Relaxed structures: amorphous Al70Li18Si12 oxide

A learned potential made each cell by melting and quenching, and DFT then relaxed it at 0 K.

A cell of the glass, with its volume free (Al30Li8O59Si5), relaxed in r2SCAN+rVV10:
102
Lattice="10.5584 0 0 0 10.5584 0 0 0 10.5584" pbc="T T T"
O 8.49 0.274 0.052
Si 1.237 5.098 0.107
O 5.12 9.319 0.244
O 5.381 3.112 0.314
Al 0.652 8.045 0.275
Li 8.847 6.19 0.476
Al 8.307 9.128 0.585
O 1.015 1.416 0.807
Al 2.77 1.469 1.127
O 7.846 2.752 1.301
O 9.603 8.245 1.356
O 3.355 10.429 1.443
Al 7.751 0.921 1.658
O 1.651 5.214 1.706
O 7.226 9.668 1.913
Al 5.348 10.034 1.894
O 1.391 8.321 1.956
O 5.967 1.151 2.089
Al 5.204 2.756 2.054
Al 0.164 1.868 2.227
O 3.517 2.363 2.423
O 10.248 3.535 2.523
O 8.185 5.456 2.487
Al 2.031 6.762 2.495
O 9.298 0.929 2.632
Al 8.501 3.75 2.568
Li 2.04 9.923 2.922
Al 10.215 8.031 3.074
O 5.567 3.895 3.304
O 3.574 6.758 3.252
O 6.183 7.081 3.316
O 4.764 9.201 3.324
O 1.306 1.226 3.399
Al 0.624 4.729 3.494
O 0.556 6.523 3.477
Si 7.616 6.418 3.66
O 8.648 7.627 3.903
Si 4.764 7.685 3.857
Li 7.332 9.165 3.904
Al 2.571 2.362 3.975
O 2.087 4.009 4.023
Li 3.827 4.861 4.013
O 8.087 3.098 4.147
O 0.105 9.421 4.234
Al 9.811 0.485 4.301
Al 6.539 3.757 4.722
O 8.233 0.009 4.896
O 10.15 4.691 5.035
O 7.262 5.486 5.016
O 10.237 1.747 5.462
O 3.189 1.771 5.49
Al 9.298 3.198 5.49
O 4.621 7.601 5.473
O 4.065 4.458 5.863
O 6.004 2.674 5.974
O 1.107 7.378 6
Al 0.376 8.924 5.97
Li 1.434 1.248 6.166
O 6.903 8.894 6.162
Al 0.274 5.866 6.269
Li 2.906 7.619 6.424
Si 8.082 9.957 6.388
Al 4.296 2.664 6.511
Al 7.971 5.499 6.698
O 8.164 3.704 6.798
Al 5.735 7.812 6.818
O 1.412 10.029 6.828
O 1.47 4.83 6.936
O 9.427 9.168 6.851
Si 3.051 4.851 7.087
O 9.404 6.283 7.171
O 7.904 0.601 7.519
O 6.642 6.381 7.516
Al 6.805 2.503 7.623
O 3.521 6.306 7.705
O 3.344 3.454 7.927
Li 4.29 10.5 8.027
O 5.1 1.684 8.055
O 5.079 8.712 8.169
Li 9.335 7.851 8.363
Al 1.087 10.162 8.542
O 5.876 3.959 8.604
O 0.126 1.192 8.79
Al 8.859 1.007 9.025
O 7.825 2.408 9.146
Al 6.332 5.586 9.083
O 2.687 10.386 9.219
Al 4.426 2.912 9.28
Al 3.463 6.596 9.443
O 0.145 9.02 9.469
Al 5.912 8.292 9.646
Al 1.167 2.272 9.795
O 7.632 8.191 9.839
O 2.679 5.166 9.95
O 5.188 6.658 9.881
O 2.954 2.292 10.14
O 0.455 3.781 10.177
O 7.579 5.119 10.191
O 2.607 7.887 10.296
Al 7.11 3.447 10.358
O 0.238 6.369 10.44
Al 3.359 9.462 10.51

A cell of the glass, with its volume free (Al29Li7O57Si5), relaxed in r2SCAN+rVV10:
98
Lattice="10.3519 0 0 0 10.3519 0 0 0 10.3519" pbc="T T T"
Al 6.878 3.57 0.019
O 9.975 9.385 0.023
O 2.599 3.571 0.166
Al 8.464 10.309 0.24
O 7.595 5.125 0.531
Al 9.33 5.886 0.477
O 2.219 9.114 0.744
Al 6.216 6.192 0.767
Al 0.942 10.298 0.793
O 10.123 4.288 0.881
Al 3.857 9.608 0.854
O 4.29 1.053 0.952
O 4.736 5.328 1.057
O 7.149 9.611 1.121
O 8.877 1.462 1.15
Li 1.555 7.266 1.285
O 6.437 2.659 1.469
Al 1.461 4.143 1.464
O 9.997 6.97 1.69
O 2.253 5.578 2.05
O 4.76 8.858 2.105
O 6.663 7.101 2.177
Si 6.344 8.721 2.193
Al 4.863 2.09 2.275
O 0.758 0.228 2.462
Al 7.633 1.774 2.592
O 1.153 2.854 2.589
Al 3.862 5.177 2.597
O 3.834 3.4 2.905
Al 10.248 1.581 3.166
O 8.843 2.871 3.32
Al 9.753 6.882 3.372
O 6.038 1.456 3.54
O 8.698 0.523 3.578
O 8.437 5.759 3.576
O 6.897 9.076 3.651
Li 2.057 9.993 3.72
O 4.913 5.748 3.817
O 3.417 1.131 3.869
Al 2.344 2.578 3.871
Al 6.634 6.078 3.981
O 9.44 8.357 4.328
Si 8.295 9.51 4.316
Al 8.632 4.196 4.376
O 0.576 6.153 4.459
O 0.833 1.642 4.735
Al 4.899 0.964 4.796
O 6.989 4.464 4.925
O 2.485 8.512 4.894
O 2.278 4.039 4.972
Li 4.361 4.334 5.075
Si 1.034 4.973 5.448
O 6.811 7.049 5.424
O 4.982 9.667 5.445
Li 0.863 7.884 5.543
O 10.012 3.954 5.611
O 7.756 9.668 5.856
Si 3.543 8.899 5.999
O 4.479 1.956 6.239
Al 0.134 2.215 6.231
Al 6.126 8.443 6.196
Li 8.539 7.245 6.33
Al 6.685 4.832 6.616
O 4.422 7.76 6.801
O 9.131 1.336 6.933
O 4.949 4.575 6.867
O 1.331 5.709 6.852
O 2.886 9.956 7.026
Al 3.043 1.292 7.075
O 7.053 3.179 7.139
Li 3.72 5.955 7.152
O 1.533 2.12 7.289
Al 8.694 9.903 7.36
O 9.806 8.55 7.542
Al 5.315 2.96 7.657
O 7.606 5.895 7.686
O 6.983 8.444 7.777
Al 7.778 1.899 8.116
O 6.029 1.484 8.53
Al 1.294 5.365 8.58
O 3.507 1.888 8.698
Si 7.176 7.109 8.669
Li 4.41 7.956 8.754
O 8.197 0.266 8.895
O 0.564 3.776 8.889
O 3.015 5.649 8.905
Al 1.845 2.546 9.138
Al 9.949 8.051 9.22
O 5.384 3.796 9.4
Al 4.76 0.905 9.546
O 8.263 2.938 9.476
O 0.358 6.495 9.555
O 5.842 6.878 9.558
O 4.516 9.558 9.593
O 8.393 7.316 9.748
Al 3.924 4.641 9.981
O 0.807 1.507 10.162
Al 9.8 2.761 10.326

A cell of the glass, with its volume free (Al30Li8O59Si5), relaxed in r2SCAN+rVV10:
102
Lattice="10.5066 0 0 0 10.5066 0 0 0 10.5066" pbc="T T T"
O 1.658 8.909 0.038
O 10.467 4.91 0.252
O 2.69 1.269 0.55
Al 0.345 3.198 0.467
O 5.264 6.734 0.464
Al 7.097 6.838 0.555
O 7.174 8.574 1.041
Al 3.768 10.42 1.038
Al 8.436 9.811 1.065
O 5.164 1.014 1.205
Al 3.441 2.881 1.194
O 1.898 3.797 1.169
O 7.665 0.898 1.317
Al 8.021 2.687 1.257
O 0.254 7.353 1.282
O 4.595 4.232 1.453
Al 1.068 5.561 1.473
O 9.663 2.761 1.64
O 2.617 6.506 1.645
Al 4.285 5.92 1.668
Al 1.855 8.186 1.744
O 8.079 6.036 1.834
O 3.268 9.241 2.232
O 9.499 9.918 2.433
Al 6.338 1.189 2.472
Li 10.393 1.244 2.523
O 6.808 2.939 2.666
Li 6.157 8.793 2.753
O 3.917 2.525 2.987
O 0.165 5.394 3.004
Si 9.123 5.894 3.031
Al 5.211 3.872 3.113
O 4.988 5.701 3.335
O 1.312 8.585 3.476
O 6.467 0.081 3.747
Al 10.106 8.87 3.663
O 1.176 1.774 3.832
O 9.171 7.334 3.94
Li 8.378 0.314 4.056
Al 3.04 8.9 4.12
Al 2.871 1.749 4.201
O 8.335 5.05 4.217
O 4.908 8.538 4.213
O 3.605 0.169 4.491
O 8.843 2.075 4.467
Al 7.731 3.426 4.721
Li 1.387 5.955 4.695
Al 4.887 6.808 4.743
O 3.032 7.021 4.75
O 5.836 3.551 4.857
O 9.612 9.821 5.018
Al 5.273 10.172 5.001
Al 10.492 1.971 5.129
Al 8.295 6.646 5.4
O 6.572 6.727 5.408
O 3.406 2.727 5.609
Si 4.961 2.794 6.048
O 0.15 3.553 5.997
O 5.66 1.32 6.137
O 2.632 8.992 6.108
O 0.856 1.093 6.393
O 9.601 5.927 6.435
O 7.988 3.785 6.453
O 5.97 9.47 6.493
O 4.553 6.905 6.569
Si 2.972 7.396 6.551
Al 9.113 9.505 6.632
O 1.599 6.518 6.724
O 8.226 7.984 6.688
Li 1.781 2.85 6.765
Si 9.481 4.283 6.821
Al 6.326 7.772 6.912
Al 1.49 10.104 6.887
O 0.187 8.935 7.293
O 8.348 0.34 7.386
Al 6.613 0.384 7.37
Al 0.106 7.142 7.35
O 5.068 3.493 7.51
O 2.26 0.047 8.438
O 2.552 2.952 8.447
O 9.546 4.272 8.414
O 3.174 7.728 8.364
O 6.047 7.673 8.627
Si 3.97 3.696 8.731
Li 7.368 4.165 8.796
O 6.134 0.555 8.997
Li 9.429 0.763 9.045
O 3.959 5.241 9.08
O 10.3 7.02 9.059
Al 4.628 6.847 9.186
Al 2.867 9.147 9.301
Al 1.977 1.532 9.391
Al 9.43 5.564 9.568
O 0.347 1.935 9.773
O 7.767 5.899 9.752
Li 6.056 9.245 9.773
O 4.463 2.766 9.977
O 9.383 9.586 10.132
Al 5.91 1.765 10.17
O 4.263 9.434 10.218
O 7.2 2.953 10.268
Al 0.013 8.291 10.285

A cell of the glass, with its volume free (Al29Li7O57Si5), relaxed in r2SCAN+rVV10:
98
Lattice="10.3674 0 0 0 10.3674 0 0 0 10.3674" pbc="T T T"
Al 4.681 5.324 0.001
O 7.886 8.305 0.246
O 9.16 2.597 0.276
O 0.021 0.42 0.479
O 1.986 7.873 0.484
O 1.972 2.313 0.555
Al 9.493 5.523 0.898
O 6.457 2.433 1.041
Al 3.545 7.384 1.122
Li 0.738 9.058 1.185
Si 1.183 1.207 1.435
Al 5.427 9.767 1.437
Al 8.108 2.895 1.596
Li 2.258 4.104 1.584
O 0.621 5.163 1.696
O 4.072 5.787 1.657
O 8.244 4.592 1.767
O 2.001 10.289 1.932
O 9.061 6.834 2.041
Al 8.052 8.334 1.999
O 4.403 0.63 2.065
O 4.523 8.403 2.121
Al 5.069 2.192 2.177
O 3.999 3.499 2.305
O 7.031 9.895 2.261
O 0.51 1.954 2.71
Al 7.69 5.812 3.005
O 6.795 7.367 2.971
O 8.145 2.079 3.154
Al 4.588 4.926 3.212
O 9.331 9.34 3.223
Al 0.162 5.705 3.342
Al 3.042 10.272 3.44
Al 8.039 0.317 3.487
O 6.402 4.628 3.515
Al 5.246 7.994 3.833
O 5.652 2.087 3.908
O 0.674 7.261 3.895
Al 1.297 2.49 4.148
O 2.855 1.617 4.172
Al 7.055 3.083 4.223
O 1.038 4.323 4.172
O 4.367 6.493 4.213
O 8.896 5.548 4.325
Si 0.228 8.749 4.293
O 4.358 9.443 4.425
O 1.551 9.635 4.354
Al 4.227 2.421 4.902
O 4.066 4.136 4.852
O 7.544 0.183 5.146
O 6.649 7.962 5.605
Li 5.472 10.348 5.631
O 7.871 3.36 5.692
Al 3.838 5.659 5.696
O 9.727 8.755 5.744
O 1.008 2.593 5.924
Al 1.109 4.389 5.942
Al 8.525 4.945 5.952
Al 7.959 9.086 5.98
O 4.739 1.776 6.41
O 2.321 5.442 6.471
Li 2.694 9.33 6.574
O 10.046 4.935 6.823
O 1.17 0.001 6.958
O 4.764 6.19 7.032
Al 6.291 6.934 6.994
Li 8.109 2.115 7.062
O 7.539 5.693 7.243
Al 1.08 1.674 7.461
Al 10.148 9.511 7.523
O 4.487 9.936 7.581
O 8.314 9.413 7.696
Si 4.294 1.153 7.83
O 2.771 1.68 8.202
Li 3.145 5.829 8.165
O 9.871 1.22 8.316
O 2.856 8.2 8.331
O 6.268 8 8.372
O 1.051 3.391 8.484
Al 0.237 4.948 8.516
O 7.453 3.094 8.556
Al 7.558 4.793 8.838
Al 4.574 8.562 8.819
O 0.26 8.528 8.886
O 1.368 6.133 9.018
O 5.081 1.72 9.092
Si 1.601 7.719 9.246
Al 7.292 9.253 9.262
Al 2.516 2.984 9.416
O 9.178 5.25 9.533
O 3.568 4.32 9.553
O 7.801 0.619 9.746
Al 6.637 2.046 9.669
Si 9.356 1.222 9.851
O 6.369 5.263 9.995
O 4.431 7.084 9.971
O 5.532 9.558 10.075
Li 6.459 7.126 10.162

A cell of the glass, with its volume free (Al30Li8O59Si5), relaxed in r2SCAN+rVV10:
102
Lattice="10.3077 0 0 0 10.3077 0 0 0 10.3077" pbc="T T T"
Si 4.149 1.932 0.002
Al 9.245 2.741 0.105
Al 1.047 5.006 0.082
O 4.903 7.935 0.123
O 0.453 9.556 0.102
O 5.472 5.126 0.154
O 7.846 0.34 0.288
O 5.116 0.727 0.474
Al 8.626 6.636 0.45
Al 1.524 0.598 0.724
O 9.903 4.205 0.818
Al 3.828 4.835 0.973
O 2.951 9.693 0.991
O 10.067 1.425 1.062
Al 9.266 9.868 1.133
O 4.189 3.02 1.21
Al 6.705 4.23 1.176
O 8.402 8.213 1.255
Al 6.557 0.766 1.451
O 2.021 4.246 1.541
O 7.987 5.475 1.685
O 6.719 2.443 1.986
Li 4.088 7.808 1.973
O 1.721 0.981 2.48
O 5.465 4.531 2.53
O 3.396 5.999 2.485
Al 7.071 8.195 2.49
Al 9.495 4.793 2.572
Al 3.196 0.056 2.656
O 0.592 6.058 2.656
O 6.631 9.874 2.683
Al 5.184 2.783 2.837
Si 1.975 5.228 2.835
O 5.664 7.301 2.832
O 9.533 10.145 2.915
Al 0.094 1.484 2.99
O 9.686 3.103 3.149
O 4.296 1.267 3.363
Li 1.231 7.851 3.462
O 3.067 8.853 3.514
Al 5.171 5.86 3.636
O 8.062 7.864 3.922
O 1.957 4.566 4.331
O 9.154 5.094 4.386
Al 9.022 9.283 4.393
O 5.472 2.988 4.574
Li 6.275 9.58 4.596
O 0.281 1.63 4.835
O 6.585 5.534 4.804
Al 8.117 6.404 4.93
Al 9.561 3.322 4.952
O 0.096 8.351 4.959
O 4.15 5.671 5.081
Al 4.294 1.767 5.193
Al 3.407 8.972 5.209
O 3.008 0.452 5.539
O 7.922 2.75 5.452
Al 6.572 3.935 5.548
O 8.028 10.165 5.488
Si 2.989 4.689 5.624
O 5.013 8.654 5.788
Al 1.376 0.979 6.019
O 3.437 3.163 6.008
O 2.364 7.943 6.105
O 5.573 0.882 6.157
Al 7.34 1.262 6.178
Li 5.35 6.727 6.288
Si 0.842 8.353 6.406
O 8.047 6.93 6.549
O 10.142 3.772 6.559
O 0.742 9.895 6.913
O 2.443 5.351 7.011
Li 0.422 5.494 7.217
Al 5.246 9.696 7.187
O 6.264 3.92 7.255
O 1.517 1.98 7.441
O 0.295 7.377 7.582
Li 4.396 4.059 7.743
Si 0.403 3.062 7.895
O 7.342 1.367 7.991
Al 7.963 7.788 7.98
Li 3.146 1.35 8.103
O 4.733 6.477 8.077
O 6.643 9.057 8.066
Al 2.999 6.421 8.362
O 4.03 9.983 8.373
Li 0.098 0.374 8.462
Al 6.564 2.888 8.609
O 9.049 9.042 8.698
O 9.722 2.134 8.82
O 0.785 4.311 8.805
Al 7.697 10.207 8.907
O 4.809 2.583 8.965
O 2.333 7.96 9.095
Al 0.525 8.09 9.272
O 7.475 6.754 9.382
Al 5.662 6.633 9.56
Al 3.675 9.003 9.802
O 2.805 5.475 9.899
O 2.584 1.586 9.988
O 7.534 3.329 10.047
O 0.013 6.636 10.199

A cell of the glass, with its volume free (Al30Li8O59Si5), relaxed in r2SCAN+rVV10:
102
Lattice="10.3086 0 0 0 10.3086 0 0 0 10.3086" pbc="T T T"
O 3.398 0.919 0.041
O 9.615 0.028 0.062
Si 7.559 3.595 0.125
O 6.054 0.678 0.203
Li 3.429 4.467 0.197
Al 3.384 9.482 0.363
O 6.63 6.535 0.501
Al 2.243 6.751 0.601
O 9.354 7.021 0.595
O 1.235 2.623 0.716
O 3.953 6.349 0.739
Li 9.066 8.885 0.97
O 4.416 3.156 1.322
Li 0.776 0.356 1.484
O 7.237 8.871 1.569
Si 6.195 10.119 1.592
O 7.212 3.862 1.684
Li 5.471 5.248 1.675
O 2.245 9.364 1.73
O 4.717 9.463 1.876
O 1.343 6.573 2.106
Al 9.836 6.352 2.175
Al 0.874 3.165 2.35
O 9.919 4.44 2.467
O 6.564 0.822 2.745
Al 6.972 7.508 2.718
Al 3.815 2.597 2.807
O 8.198 6.198 2.846
Al 8.138 4.364 3.115
O 5.546 6.594 3.059
Al 3.428 9.66 3.065
O 0.513 1.659 3.271
O 9.948 8.04 3.263
O 3.159 1.078 3.366
O 2.324 3.438 3.414
Al 1.304 7.511 3.6
O 8.266 2.643 4
Al 6.71 1.779 4.11
O 5.173 2.721 4.068
O 2.643 8.43 4.104
O 7.175 8.522 4.279
Al 9.565 1.529 4.49
Al 1.957 1.725 4.604
O 7.06 4.77 4.631
Al 5.654 5.922 4.617
Al 8.934 8.607 4.634
Li 2.324 4.958 4.697
O 4.244 4.9 4.929
O 1.117 6.352 4.889
O 4.565 9.675 4.887
O 9.255 10.253 5.004
Si 4.538 3.414 5.424
Al 6.168 9.427 5.496
O 1.948 0.211 5.636
O 6.666 0.885 5.632
Al 3.072 9.185 5.626
O 0.404 2.125 5.787
O 3.2 2.554 5.842
O 5.388 7.02 5.957
O 9.028 7.53 6.013
Al 7.866 4.481 6.187
O 9.625 4.671 6.205
Al 10.269 6.321 6.183
O 5.413 3.149 6.76
O 8.075 2.882 6.94
O 3.015 8.136 7.032
Al 0.866 0.59 7.054
Al 9.913 3.067 7.141
Al 4.029 6.66 7.07
Al 6.715 1.758 7.217
O 6.375 8.958 7.241
O 3.065 5.261 7.291
O 7.072 5.473 7.27
Al 6.646 7.144 7.447
Al 3.734 2.077 7.561
O 0.49 9.301 7.626
Li 9.058 8.598 7.651
O 0.756 6.575 7.769
O 5.143 1.037 7.988
O 2.214 1.251 8.037
O 9.919 1.445 8.081
Li 5.692 4.557 8.218
Al 1.582 8.115 8.153
O 0.779 3.659 8.299
Al 1.681 5.131 8.317
O 5.156 6.587 8.436
O 7.585 0.613 8.487
O 7.896 7.485 8.756
Al 5.996 9.978 8.791
O 3.624 3.06 9.084
Si 8.96 1.045 9.35
Al 2.169 2.073 9.641
O 6.22 3.251 9.584
O 4.899 8.868 9.706
O 8.385 4.896 9.813
O 2.299 8.159 9.766
O 1.731 5.333 10.042
Si 8.085 6.507 10.03
Li 0.074 4.007 10.072
Al 5.138 7.151 10.08
Al 4.869 2.138 10.217
O 8.682 2.451 10.166
